Relaxed point defects in AgLuCu3In3Si4S16 (P-4)

Each is one defect in a periodic cell, named by the atoms that it adds and removes. Nearby atoms may have rearranged, and its site needn't be the most stable one. Unless it was free, the lattice is the bulk crystal's, which may come from another functional.

Cu in place of one Si atom (Ag4Cu13In12Lu4S64Si15, charge -2, atomic moments summing to 0.8 μB), loosely relaxed in r2SCAN:
112
Lattice="11.3084 0 0 0 11.3084 0 0 0 19.7892" pbc="T T T"
Ag 5.616 0.018 0.015
Lu 2.795 2.801 0.014
Lu 8.523 2.88 0.033
Ag 5.689 5.63 0.016
Lu 8.533 8.39 0.038
Lu 2.777 8.564 0.039
S 1.496 1.356 1.465
S 9.873 4.302 1.459
S 1.244 7.193 1.529
S 10.064 9.773 1.529
S 6.903 1.544 1.553
S 4.4 4.114 1.56
S 6.912 7.168 1.598
S 4.392 9.79 1.599
Cu 0.014 2.81 2.406
Si 5.653 2.828 2.679
Si 0.001 8.482 2.677
Si 5.654 8.48 2.692
S 1.439 4.024 3.679
S 4.294 1.628 3.814
S 9.898 1.641 3.76
S 7.01 4.03 3.811
S 4.28 7.269 3.794
S 9.968 7.266 3.798
S 1.342 9.692 3.803
S 7.027 9.693 3.793
In 11.216 0.079 4.979
In 0.069 5.544 4.96
In 5.666 0.017 5.088
Cu 8.49 2.748 5.08
Cu 2.783 2.908 5.056
In 5.647 5.639 5.082
Cu 2.799 8.472 5.098
Cu 8.51 8.489 5.096
S 1.607 1.364 6.361
S 4.051 4.28 6.445
S 9.693 4.279 6.366
S 1.583 7.002 6.406
S 7.266 7.025 6.401
S 4.041 9.938 6.404
S 9.72 9.929 6.441
S 7.23 1.369 6.476
Si 2.803 0.006 7.456
Si 8.501 5.646 7.453
Si 2.816 5.663 7.487
Si 8.485 11.293 7.487
S 4.186 1.207 8.573
S 9.859 1.206 8.591
S 1.447 4.444 8.597
S 7.122 4.443 8.573
S 4.194 6.866 8.599
S 9.866 6.861 8.571
S 1.439 10.097 8.573
S 7.109 10.091 8.603
Cu 0.006 0.002 9.903
Cu 5.639 0.002 9.89
In 2.825 2.825 9.875
In 8.484 2.823 9.873
Cu 5.67 5.651 9.889
Cu 11.299 5.653 9.904
In 2.816 8.496 9.875
In 8.491 8.468 9.87
S 1.219 1.462 11.224
S 6.864 1.463 11.207
S 4.444 4.19 11.206
S 10.087 4.191 11.224
S 1.214 7.117 11.213
S 6.876 7.113 11.215
S 4.433 9.85 11.217
S 10.093 9.844 11.212
Si -0.001 2.827 12.318
Si 5.655 2.827 12.311
Si 0 8.481 12.313
Si 5.655 8.481 12.304
S 4.287 1.62 13.414
S 9.929 1.612 13.4
S 1.378 4.043 13.401
S 7.02 4.035 13.414
S 4.277 7.257 13.377
S 9.935 7.27 13.404
S 1.373 9.691 13.405
S 7.032 9.705 13.378
In 5.682 0.011 14.724
Cu 8.468 2.805 14.737
Cu 2.84 2.851 14.737
In 5.625 5.643 14.725
In 0.004 5.656 14.725
Cu 2.847 8.474 14.712
Cu 8.462 8.486 14.712
In 11.302 11.306 14.722
S 1.622 1.354 16.006
S 9.685 4.3 16.008
S 1.625 7.013 16.017
S 7.229 7.027 16.004
S 4.076 9.937 16.005
S 9.681 9.951 16.014
S 7.269 1.354 16.077
S 4.039 4.299 16.079
Si 8.479 5.684 17.11
Si 2.829 11.283 17.11
Si 8.517 0.004 17.189
Si 2.788 5.649 17.189
S 9.798 7.026 18.074
S 1.507 9.953 18.093
S 4.11 1.239 18.209
S 7.198 4.415 18.208
S 9.831 1.25 18.261
S 1.464 4.409 18.251
S 4.059 6.917 18.331
S 7.249 10.042 18.332
Ag 11.169 5.732 19.752
Ag 0.143 11.256 19.769

Cu in place of one In atom (Ag4Cu13In11Lu4S64Si16, charge -2), relaxed in r2SCAN:
112
Lattice="11.3084 0 0 0 11.3084 0 0 0 19.7892" pbc="T T T"
Ag 5.652 5.665 0.003
Lu 2.826 8.48 0.009
Ag 0.002 11.293 0.004
S 1.262 1.535 1.548
S 6.921 1.541 1.548
S 4.393 4.115 1.548
S 10.042 4.109 1.549
S 1.253 7.181 1.545
S 4.4 9.778 1.545
S 6.918 7.2 1.558
S 10.044 9.759 1.559
Si 5.656 2.827 2.686
Si 11.307 2.822 2.687
Si 5.656 8.493 2.692
Si 11.305 8.466 2.693
S 4.296 1.6 3.769
S 9.95 1.588 3.768
S 1.358 4.049 3.77
S 7.013 4.061 3.767
S 9.956 7.237 3.788
S 4.295 7.268 3.775
S 1.359 9.69 3.776
S 7.007 9.72 3.787
In 0.027 0.003 5.147
Cu 2.828 2.825 5.08
Cu 8.481 2.823 5.059
In 5.627 5.647 5.145
Cu 2.827 8.48 5.097
Cu 8.482 8.479 5.067
In 5.627 0.002 5.172
In 0.027 5.646 5.173
S 1.61 1.387 6.409
S 7.279 1.383 6.408
S 4.045 4.261 6.408
S 9.684 4.265 6.407
S 1.649 7.007 6.426
S 7.282 7.02 6.403
S 9.681 9.937 6.403
S 4.005 9.952 6.426
Si 8.484 0.009 7.518
Si 8.479 5.64 7.517
Si 2.856 0.07 7.581
Si 2.799 5.579 7.578
S 9.863 1.208 8.603
S 7.101 4.442 8.604
S 9.868 6.845 8.591
S 4.216 6.86 8.57
S 1.44 10.099 8.573
S 7.097 10.113 8.594
S 4.105 1.325 8.652
S 1.553 4.324 8.653
Cu 5.585 0.072 9.843
Cu 0.069 5.576 9.837
Cu 0.065 0.066 9.944
Cu 2.832 2.824 9.89
In 8.482 2.824 9.927
Cu 5.587 5.582 9.936
In 2.828 8.479 9.851
In 8.483 8.479 9.885
S 1.325 1.548 11.132
S 4.332 4.103 11.134
S 6.863 1.443 11.218
S 10.102 4.207 11.217
S 1.212 7.1 11.182
S 6.855 7.102 11.196
S 4.442 9.858 11.184
S 10.109 9.857 11.196
Si 0.075 2.793 12.21
Si 5.582 2.856 12.211
Si 0.008 8.471 12.268
Si 5.648 8.488 12.269
S 4.261 1.61 13.38
S 9.95 1.644 13.361
S 1.394 4.041 13.378
S 7.015 4.006 13.362
S 4.271 7.28 13.377
S 9.936 7.276 13.386
S 1.387 9.677 13.377
S 7.029 9.684 13.386
In 0.006 0.022 14.607
In 5.649 0.027 14.635
In 0.007 5.624 14.636
In 5.651 5.628 14.608
Cu 2.828 2.826 14.701
Cu 8.484 2.825 14.684
Cu 2.829 8.479 14.72
Cu 8.483 8.48 14.715
S 1.6 1.354 16.014
S 7.269 1.358 16.01
S 4.055 4.298 16.015
S 9.696 4.293 16.011
S 1.592 7.009 16.017
S 7.241 7.002 15.999
S 4.063 9.952 16.016
S 9.724 9.958 15.999
Si 2.826 5.655 17.099
Si 8.47 5.654 17.093
Si 2.828 11.305 17.099
Si 8.494 11.306 17.093
S 4.116 1.261 18.235
S 9.778 1.255 18.239
S 1.538 4.389 18.234
S 7.186 4.397 18.239
S 4.11 6.921 18.237
S 9.762 6.917 18.226
S 1.544 10.039 18.237
S 7.202 10.042 18.224
Ag 5.668 0.002 19.779
Lu 2.827 2.826 19.787
Lu 8.481 2.826 19.779
Ag 11.295 5.646 19.779
Lu 8.481 8.481 19.786

Cu in place of one In atom (Ag4Cu13In11Lu4S64Si16, charge -1, atomic moments summing to 0.8 μB), relaxed in r2SCAN:
112
Lattice="11.3084 0 0 0 11.3084 0 0 0 19.7892" pbc="T T T"
Lu 2.827 8.481 0.003
S 1.261 1.53 1.548
S 6.919 1.54 1.555
S 4.394 4.12 1.55
S 10.043 4.11 1.558
S 1.259 7.184 1.552
S 6.915 7.196 1.561
S 4.395 9.775 1.554
S 10.047 9.763 1.563
Si 0.001 2.818 2.684
Si 5.654 2.829 2.683
Si 0.001 8.47 2.691
Si 5.653 8.488 2.691
S 4.286 1.607 3.772
S 9.951 1.592 3.777
S 1.368 4.041 3.772
S 7.013 4.055 3.777
S 9.953 7.242 3.785
S 4.293 7.274 3.797
S 1.362 9.683 3.797
S 7.009 9.716 3.785
In 0.023 0.005 5.136
In 5.631 0.004 5.134
Cu 2.828 2.825 5.101
Cu 8.481 2.823 5.072
In 0.024 5.646 5.134
In 5.633 5.644 5.135
Cu 2.827 8.478 5.128
Cu 8.482 8.479 5.068
S 1.606 1.39 6.433
S 7.259 1.382 6.411
S 4.048 4.262 6.432
S 9.705 4.266 6.41
S 1.637 6.986 6.446
S 7.283 7.018 6.4
S 9.681 9.939 6.4
S 4.017 9.972 6.445
Si 8.471 0.003 7.501
Si 8.494 5.646 7.499
Si 2.826 0.05 7.586
Si 2.83 5.601 7.587
S 9.849 1.206 8.586
S 7.117 4.444 8.586
S 4.233 6.883 8.576
S 9.868 6.869 8.579
S 1.425 10.077 8.577
S 7.097 10.088 8.58
S 4.088 1.274 8.735
S 1.569 4.375 8.736
Cu 5.617 0.031 9.848
Cu 0.04 5.619 9.847
Cu 0.027 0.037 9.932
Cu 2.828 2.824 9.891
In 8.483 2.824 9.907
Cu 5.628 5.613 9.929
In 2.827 8.479 9.87
In 8.483 8.479 9.891
S 1.274 1.565 11.054
S 4.382 4.086 11.054
S 6.886 1.428 11.212
S 10.078 4.224 11.21
S 1.207 7.117 11.197
S 6.874 7.097 11.21
S 4.449 9.84 11.197
S 10.09 9.862 11.211
Si 0.053 2.825 12.202
Si 5.602 2.826 12.203
Si 0.005 8.489 12.287
Si 5.652 8.469 12.289
S 9.97 1.637 13.343
S 6.993 4.014 13.344
S 4.259 1.606 13.355
S 1.397 4.045 13.354
S 4.268 7.258 13.376
S 9.939 7.279 13.387
S 1.388 9.7 13.375
S 7.027 9.679 13.388
In 0.004 0.021 14.645
In 5.646 0.022 14.644
In 0.009 5.628 14.644
In 5.65 5.63 14.646
Cu 2.827 2.825 14.681
Cu 8.482 2.825 14.656
Cu 2.828 8.479 14.708
Cu 8.483 8.479 14.713
S 1.608 1.362 16.012
S 7.275 1.358 15.989
S 4.046 4.289 16.012
S 9.689 4.293 15.989
S 1.596 7.008 16.007
S 7.244 7.007 16.001
S 4.059 9.952 16.007
S 9.72 9.953 16.002
Si 2.832 -0.001 17.103
Si 8.491 -0.001 17.094
Si 2.822 5.653 17.102
Si 8.473 5.652 17.094
S 4.122 1.261 18.234
S 9.776 1.259 18.231
S 1.532 4.391 18.233
S 7.187 4.392 18.23
S 4.112 6.919 18.229
S 9.764 6.915 18.222
S 1.542 10.041 18.228
S 7.198 10.045 18.221
Lu 2.827 2.827 19.787
Lu 8.481 2.826 19.783
Ag 11.293 5.65 19.785
Ag 5.654 5.665 19.787
Lu 8.481 8.481 19.787
Ag 0 11.291 19.787
Ag 5.667 11.307 19.784

Si in place of one S atom (Ag4Cu12In12Lu4S63Si17, charge -2), loosely relaxed in r2SCAN:
112
Lattice="11.3084 0 0 0 11.3084 0 0 0 19.7892" pbc="T T T"
Lu 2.806 2.814 0.032
Lu 8.434 2.83 0.003
Ag 5.668 5.638 0.018
Lu 2.817 8.477 0.003
Ag 5.639 11.263 0.007
S 1.221 1.501 1.541
S 6.919 1.488 1.533
S 4.407 4.081 1.544
S 10.016 4.095 1.541
S 1.251 7.144 1.513
S 4.397 9.723 1.55
S 10.021 9.731 1.508
S 6.928 7.166 1.556
Si 11.288 8.435 2.63
Si 5.681 2.796 2.682
Si 11.266 2.792 2.673
Si 5.643 8.426 2.707
S 4.291 1.521 3.688
S 7.051 4.041 3.71
S 9.937 7.213 3.723
S 1.347 9.686 3.677
S 9.915 1.567 3.774
S 1.344 3.97 3.768
S 4.344 7.184 3.799
S 7.003 9.695 3.762
Cu 2.837 2.707 5.044
Cu 2.792 8.418 4.976
Cu 8.514 8.481 5.015
Cu 8.451 2.829 5.067
In 0.029 5.63 5.106
In 5.609 11.271 5.128
In 11.306 11.255 5.077
In 5.66 5.515 5.317
S 3.97 9.856 6.338
S 1.601 1.287 6.391
S 7.238 1.365 6.407
Si 3.861 4.17 6.42
S 9.693 4.279 6.41
S 7.35 7.053 6.381
S 1.434 7.206 6.38
S 9.672 9.93 6.393
Si 8.47 0.003 7.497
Si 8.528 5.704 7.502
Si 2.653 5.793 7.472
Si 2.774 11.197 7.505
S 9.85 1.198 8.592
S 7.154 4.528 8.636
S 9.899 6.891 8.629
S 4.112 7.003 8.582
S 1.359 10.025 8.596
S 7.121 10.051 8.578
S 4.144 0.906 8.724
S 1.413 4.567 8.706
In 3.721 3.357 8.839
In 8.539 2.872 9.891
Cu 5.591 5.768 9.876
In 8.515 8.488 9.926
Cu 0.041 0.057 9.973
Cu 11.257 5.671 10.02
In 2.801 8.54 9.974
Cu 5.753 11.193 9.991
S 1.276 1.581 11.1
S 4.421 4.203 11.142
S 6.885 1.489 11.181
S 6.863 7.142 11.236
S 10.043 4.223 11.317
S 1.211 7.132 11.306
S 4.43 9.884 11.339
S 10.101 9.878 11.253
Si 0.057 2.773 12.224
Si 5.639 2.86 12.234
Si 5.662 8.495 12.357
Si 11.303 8.506 12.355
S 9.93 1.647 13.403
S 4.272 1.65 13.36
S 1.383 4.033 13.386
S 7.018 4.036 13.389
S 4.286 7.272 13.441
S 9.924 7.294 13.449
S 1.377 9.707 13.449
S 7.046 9.703 13.448
In 5.641 0.053 14.662
In 11.301 0.054 14.665
Cu 2.833 2.845 14.704
Cu 8.478 2.838 14.714
In 0.013 5.621 14.656
In 5.664 5.64 14.698
Cu 2.825 8.48 14.761
Cu 8.492 8.503 14.776
S 1.612 1.382 16.031
S 7.25 1.384 16.031
S 4.062 4.284 16.041
S 9.699 4.297 16.028
S 1.597 6.996 16.041
S 7.254 7.018 16.044
S 4.059 9.977 16.024
S 9.724 9.98 16.049
Si 2.822 0.012 17.12
Si 8.469 0.015 17.118
Si 2.83 5.643 17.126
Si 8.48 5.65 17.123
S 1.54 4.356 18.224
S 7.163 4.386 18.213
S 1.533 10.034 18.218
S 7.16 10.043 18.199
S 4.108 1.258 18.268
S 9.752 1.271 18.258
S 4.116 6.905 18.256
S 9.769 6.9 18.259
Ag 11.304 5.579 19.773
Lu 8.427 8.471 19.766
Ag 11.292 11.272 19.767

Si in place of one S atom (Ag4Cu12In12Lu4S63Si17, charge -1, atomic moments summing to 0.4 μB), loosely relaxed in r2SCAN:
112
Lattice="11.3084 0 0 0 11.3084 0 0 0 19.7892" pbc="T T T"
Ag 11.286 0.001 0.002
Lu 2.828 2.821 0.027
Lu 8.504 2.877 0.031
S 6.946 1.501 1.485
S 4.421 4.098 1.533
S 1.294 7.153 1.53
S 6.943 7.182 1.52
S 10.069 9.736 1.544
S 4.413 9.752 1.527
S 1.27 1.5 1.558
S 10.099 4.127 1.575
Si 5.713 2.804 2.64
Si 0.024 2.8 2.692
Si 0.027 8.434 2.659
Si 5.67 8.454 2.667
S 4.32 1.51 3.632
S 7.077 4.059 3.656
S 1.381 9.666 3.747
S 7.043 9.702 3.734
S 9.947 1.584 3.765
S 1.405 3.974 3.81
S 4.345 7.24 3.759
S 9.984 7.212 3.757
Cu 2.867 2.646 5.03
Cu 8.463 2.849 5.031
Cu 2.847 8.421 5.048
Cu 8.515 8.463 5.012
In 0.06 5.626 5.13
In 11.287 11.24 5.068
In 5.648 11.284 5.065
In 5.612 5.535 5.208
S 7.314 7.04 6.348
S 1.572 1.299 6.378
S 7.252 1.381 6.368
Si 4.023 4.017 6.416
S 9.69 4.279 6.402
S 1.615 7.044 6.425
S 4.032 9.912 6.386
S 9.663 9.919 6.404
Si 8.458 0.011 7.469
Si 2.846 5.625 7.521
Si 8.484 5.69 7.464
Si 2.801 11.266 7.481
S 4.153 1.177 8.603
S 9.834 1.222 8.568
S 7.102 4.482 8.579
S 4.179 6.922 8.627
S 9.851 6.887 8.598
S 1.429 10.074 8.6
S 7.081 10.112 8.574
S 1.377 4.527 8.684
In 2.783 2.869 9.833
Cu 11.288 0.016 9.888
In 8.465 2.854 9.863
Cu 5.636 5.692 9.896
In 2.818 8.492 9.932
In 8.464 8.499 9.872
Cu 5.634 11.306 9.906
Cu 11.238 5.7 9.978
S 1.197 1.479 11.203
S 6.86 1.474 11.201
S 4.425 4.204 11.195
S 6.866 7.138 11.228
S 10.07 9.872 11.217
S 10.033 4.213 11.26
S 1.194 7.134 11.268
S 4.422 9.887 11.263
Si 5.638 2.842 12.286
Si 11.289 2.838 12.295
Si 5.653 8.509 12.317
Si 11.288 8.516 12.322
S 4.266 1.633 13.39
S 9.921 1.623 13.398
S 1.365 4.048 13.385
S 7.02 4.049 13.384
S 4.278 7.296 13.41
S 9.915 7.306 13.42
S 1.362 9.724 13.413
S 7.033 9.714 13.415
In 5.648 0.029 14.694
In 11.3 0.03 14.709
Cu 2.817 2.843 14.712
Cu 8.472 2.844 14.712
In 0 5.674 14.679
In 5.66 5.671 14.686
Cu 2.815 8.503 14.73
Cu 8.473 8.51 14.75
S 1.599 1.388 16.033
S 7.254 1.388 16.028
S 4.057 4.301 16.007
S 9.708 4.303 16.008
S 1.606 7.021 16.029
S 7.26 7.023 16.036
S 4.043 9.971 16.023
S 9.706 9.972 16.046
Si 2.825 0.023 17.125
Si 8.471 0.025 17.13
Si 2.839 5.655 17.115
Si 8.487 5.653 17.119
S 4.123 1.291 18.225
S 1.555 4.373 18.219
S 7.192 4.38 18.215
S 4.135 6.917 18.226
S 9.784 6.907 18.24
S 7.178 10.05 18.214
S 1.539 10.062 18.239
S 9.762 1.287 18.254
Ag 0.024 5.622 19.769
Ag 5.669 5.64 19.782
Lu 2.838 8.48 19.784
Lu 8.483 8.492 19.776
Ag 5.624 11.295 19.765

Si in place of one Ag atom (Ag3Cu12In12Lu4S64Si17, charge +3), loosely relaxed in r2SCAN:
112
Lattice="11.3084 0 0 0 11.3084 0 0 0 19.7892" pbc="T T T"
Lu 2.835 2.93 0.03
Ag 5.648 5.651 0.002
Ag 11.306 5.656 0.027
Lu 8.478 8.379 0.037
S 1.044 1.373 1.291
S 10.267 9.938 1.293
S 6.879 1.55 1.517
S 9.956 4.098 1.515
S 1.353 7.208 1.515
S 4.428 9.762 1.52
S 4.373 4.177 1.596
S 6.929 7.129 1.593
Si 5.627 2.836 2.681
Si 11.082 2.758 2.681
Si 5.681 8.472 2.681
Si 0.228 8.552 2.68
S 1.298 3.877 3.618
S 10.01 7.434 3.615
S 4.257 1.566 3.707
S 7.051 9.743 3.705
S 9.843 1.461 3.752
S 7.004 4.028 3.768
S 4.305 7.28 3.77
S 1.467 9.848 3.754
Cu 2.811 2.793 5.022
In -0.001 5.655 4.991
Cu 8.497 8.517 5.021
In 5.655 0.001 5.103
Cu 8.46 2.793 5.064
In 5.655 5.653 5.117
Cu 2.85 8.515 5.065
In 0 0 5.237
S 4.005 4.261 6.341
S 9.699 4.303 6.305
S 1.608 7.008 6.305
S 7.302 7.05 6.341
S 1.627 1.403 6.43
S 7.26 1.37 6.41
S 4.05 9.939 6.409
S 9.682 9.905 6.429
Si 2.842 0.007 7.52
Si 2.806 5.635 7.457
Si 8.5 5.675 7.457
Si 8.466 11.301 7.519
S 7.117 4.459 8.539
S 4.192 6.85 8.538
S 4.218 1.228 8.588
S 9.85 1.219 8.578
S 1.434 4.43 8.553
S 9.873 6.879 8.552
S 1.457 10.089 8.578
S 7.091 10.08 8.588
Cu 0 -0.001 9.895
Cu 5.654 -0.001 9.911
In 2.837 2.849 9.891
In 8.459 2.835 9.887
Cu -0.001 5.655 9.874
Cu 5.654 5.655 9.892
In 2.849 8.473 9.886
In 8.471 8.459 9.892
S 6.878 1.439 11.236
S 1.217 1.468 11.212
S 10.078 4.213 11.202
S 1.23 7.096 11.202
S 10.092 9.841 11.213
S 4.43 9.867 11.237
S 4.457 4.189 11.25
S 6.853 7.117 11.25
Si 5.673 2.808 12.332
Si 11.298 2.844 12.276
Si 0.01 8.463 12.278
Si 5.637 8.499 12.332
S 9.899 1.627 13.364
S 1.372 4.05 13.383
S 7.05 4.005 13.449
S 4.258 7.303 13.446
S 9.935 7.257 13.383
S 1.41 9.68 13.363
S 4.298 1.609 13.486
S 7.011 9.698 13.486
In 0 -0.001 14.545
Cu 2.794 2.849 14.72
In 0 5.654 14.686
In 5.653 5.655 14.667
Cu 8.514 8.458 14.719
In 5.655 0 14.792
Cu 8.512 2.812 14.766
Cu 2.797 8.496 14.766
S 1.461 1.46 16.034
S 4.031 4.305 16.021
S 7.279 7.001 16.021
S 9.848 9.845 16.034
S 9.738 4.263 16.083
S 1.567 7.049 16.081
S 7.433 1.293 16.176
S 3.878 10.014 16.173
Si 2.759 0.228 17.111
Si 8.473 5.633 17.114
Si 2.836 5.679 17.107
Si 8.552 11.078 17.111
S 7.132 4.381 18.199
S 4.177 6.929 18.195
S 4.102 1.358 18.27
S 1.543 4.425 18.263
S 9.767 6.892 18.264
S 7.211 9.949 18.274
S 9.94 1.049 18.496
S 1.372 10.257 18.495
Si 0.003 0 19.784
Ag 5.655 -0.001 19.755
Lu 8.384 2.836 19.751
Lu 2.927 8.473 19.754

Si in place of one Ag atom (Ag3Cu12In12Lu4S64Si17, charge +2, atomic moments summing to 0.6 μB), relaxed in r2SCAN:
112
Lattice="11.3084 0 0 0 11.3084 0 0 0 19.7892" pbc="T T T"
Si 0 0.014 0.009
Lu 2.873 2.92 0.018
Ag 5.647 5.655 0.007
Ag 11.307 5.658 0.014
Lu 8.45 8.397 0.021
S 1.139 1.478 1.378
S 10.202 9.829 1.37
S 6.886 1.555 1.523
S 9.985 4.114 1.524
S 1.332 7.183 1.531
S 4.42 9.753 1.526
S 4.382 4.183 1.613
S 6.926 7.129 1.604
Si 5.639 2.839 2.688
Si 11.171 2.796 2.671
Si 0.147 8.506 2.673
Si 5.672 8.469 2.687
S 9.888 1.513 3.741
S 4.266 1.58 3.726
S 1.316 3.957 3.678
S 9.997 7.348 3.679
S 7.044 9.728 3.724
S 1.424 9.791 3.747
S 7.017 4.029 3.78
S 4.297 7.277 3.782
Cu 2.81 2.803 5.033
Cu 8.5 8.505 5.031
In 5.655 0 5.096
Cu 8.48 2.799 5.067
In 0.001 5.651 5.051
In 5.656 5.651 5.111
Cu 2.834 8.507 5.069
In 0.001 -0.001 5.181
S 1.618 1.393 6.417
S 7.268 1.365 6.403
S 4.009 4.27 6.356
S 9.699 4.285 6.353
S 1.609 7.023 6.351
S 7.3 7.038 6.354
S 4.045 9.94 6.405
S 9.69 9.915 6.417
Si 2.838 0.008 7.509
Si 2.814 5.646 7.471
Si 8.492 5.662 7.472
Si 8.472 11.3 7.511
S 4.21 1.227 8.587
S 9.852 1.214 8.581
S 1.442 4.435 8.564
S 7.108 4.449 8.553
S 4.2 6.857 8.552
S 9.866 6.871 8.565
S 1.459 10.095 8.582
S 7.097 10.08 8.585
Cu 0 0 9.897
Cu 5.654 -0.001 9.903
In 2.831 2.844 9.896
In 8.464 2.83 9.887
Cu 0 5.654 9.881
Cu 5.655 5.654 9.893
In 2.845 8.476 9.887
In 8.474 8.463 9.893
S 6.872 1.446 11.226
S 1.215 1.464 11.214
S 4.449 4.197 11.238
S 10.077 4.209 11.204
S 1.229 7.1 11.205
S 6.859 7.111 11.238
S 10.094 9.84 11.211
S 4.435 9.863 11.225
Si 5.662 2.814 12.32
Si 11.298 2.841 12.283
Si 0.011 8.468 12.286
Si 5.645 8.494 12.319
S 4.281 1.609 13.439
S 9.911 1.622 13.374
S 1.367 4.047 13.389
S 7.041 4.009 13.433
S 4.265 7.3 13.432
S 9.939 7.262 13.389
S 1.399 9.688 13.375
S 7.023 9.7 13.44
In -0.001 0 14.597
Cu 2.801 2.835 14.712
In 5.653 5.654 14.667
In 11.307 5.654 14.696
Cu 8.505 8.474 14.712
In 5.649 11.307 14.737
Cu 8.501 2.809 14.754
Cu 2.805 8.498 14.754
S 1.511 1.424 16.04
S 4.032 4.298 16.006
S 7.273 7.011 16.006
S 9.794 9.887 16.038
S 7.346 1.311 16.112
S 9.723 4.266 16.065
S 1.581 7.043 16.066
S 3.951 9.997 16.118
Si 2.795 0.151 17.116
Si 8.466 5.641 17.103
Si 2.838 5.669 17.102
Si 8.509 11.163 17.111
S 7.127 4.391 18.19
S 4.177 6.923 18.187
S 4.124 1.334 18.251
S 1.55 4.418 18.255
S 9.757 6.893 18.252
S 7.19 9.978 18.256
S 9.839 1.113 18.406
S 1.464 10.211 18.429
Lu 8.4 2.858 19.76
Lu 2.905 8.45 19.765
Ag 5.651 11.307 19.767

Si in place of one Lu atom (Ag4Cu12In12Lu3S64Si17, charge +1), relaxed in r2SCAN:
112
Lattice="11.3084 0 0 0 11.3084 0 0 0 19.7892" pbc="T T T"
Ag 11.245 0.064 0.01
Si 2.827 2.828 -0.001
Ag 5.716 5.597 0.011
Lu 8.481 8.481 0.014
Lu 8.481 2.827 0.08
S 1.423 1.75 1.253
S 4.235 3.902 1.252
S 6.878 1.435 1.532
S 10.085 4.22 1.531
S 1.309 7.234 1.535
S 4.347 9.727 1.533
S 10.053 9.812 1.549
S 6.913 7.15 1.552
Si 5.534 2.674 2.579
Si 0.122 2.979 2.576
Si 5.623 8.439 2.648
Si 0.032 8.523 2.648
S 10.104 1.65 3.596
S 6.86 4.005 3.597
S 4.184 1.523 3.726
S 1.468 4.132 3.727
S 4.258 7.217 3.739
S 9.977 7.289 3.73
S 1.397 9.746 3.739
S 6.986 9.674 3.73
Cu 8.482 2.826 4.879
Cu 2.827 8.481 5.049
Cu 8.482 8.481 5.027
In 0.021 0.022 5.076
Cu 2.827 2.828 5.064
In 5.634 5.632 5.076
In 0.011 5.678 5.076
In 5.643 11.285 5.075
S 7.313 1.377 6.285
S 9.65 4.277 6.285
S 7.266 7.014 6.346
S 9.697 9.948 6.346
S 1.612 1.391 6.407
S 4.041 4.265 6.407
S 1.622 7.034 6.396
S 4.032 9.93 6.396
Si 8.489 0.012 7.45
Si 8.474 5.642 7.45
Si 2.826 0.002 7.493
Si 2.828 5.653 7.493
S 9.845 6.861 8.549
S 7.117 10.102 8.549
S 4.209 1.211 8.579
S 9.855 1.223 8.556
S 1.446 4.443 8.578
S 7.107 4.431 8.555
S 4.206 6.87 8.577
S 1.449 10.094 8.578
In 2.827 2.827 9.892
In 8.482 2.828 9.887
Cu 5.671 5.659 9.891
Cu 11.302 5.67 9.891
In 2.826 8.48 9.894
In 8.482 8.481 9.892
Cu 5.66 11.292 9.891
Cu 11.292 11.304 9.891
S 1.209 1.45 11.21
S 6.871 1.451 11.211
S 4.444 4.205 11.21
S 10.092 4.203 11.212
S 1.223 7.109 11.231
S 6.862 7.118 11.238
S 10.102 9.843 11.238
S 4.43 9.852 11.23
Si 0.001 2.829 12.297
Si 5.654 2.825 12.297
Si 0.014 8.474 12.337
Si 5.642 8.488 12.336
S 4.263 1.612 13.383
S 9.926 1.625 13.398
S 1.391 4.044 13.381
S 7.035 4.027 13.398
S 9.945 7.266 13.438
S 7.017 9.695 13.439
S 4.274 7.312 13.5
S 1.382 9.651 13.499
In 5.635 0.018 14.707
In 11.286 0.01 14.705
Cu 2.826 2.829 14.716
Cu 8.481 2.826 14.743
In 0.019 5.636 14.707
In 5.677 5.643 14.706
Cu 8.481 8.481 14.751
Cu 2.827 8.481 14.901
S 7.216 1.388 16.053
S 1.523 1.467 16.058
S 4.13 4.189 16.059
S 9.744 4.267 16.052
S 7.282 6.988 16.054
S 9.679 9.975 16.053
S 1.645 6.861 16.19
S 4.008 10.103 16.189
Si 8.444 0.023 17.14
Si 8.517 5.631 17.139
Si 2.675 0.119 17.205
Si 2.976 5.535 17.206
S 9.727 1.311 18.248
S 4.217 6.881 18.249
S 9.798 6.929 18.238
S 7.163 10.037 18.242
S 7.234 4.346 18.251
S 1.437 10.083 18.252
S 3.901 1.42 18.533
S 1.752 4.237 18.536
Lu 2.828 8.48 19.705
Ag 0.048 5.728 19.767
Ag 5.6 11.242 19.766
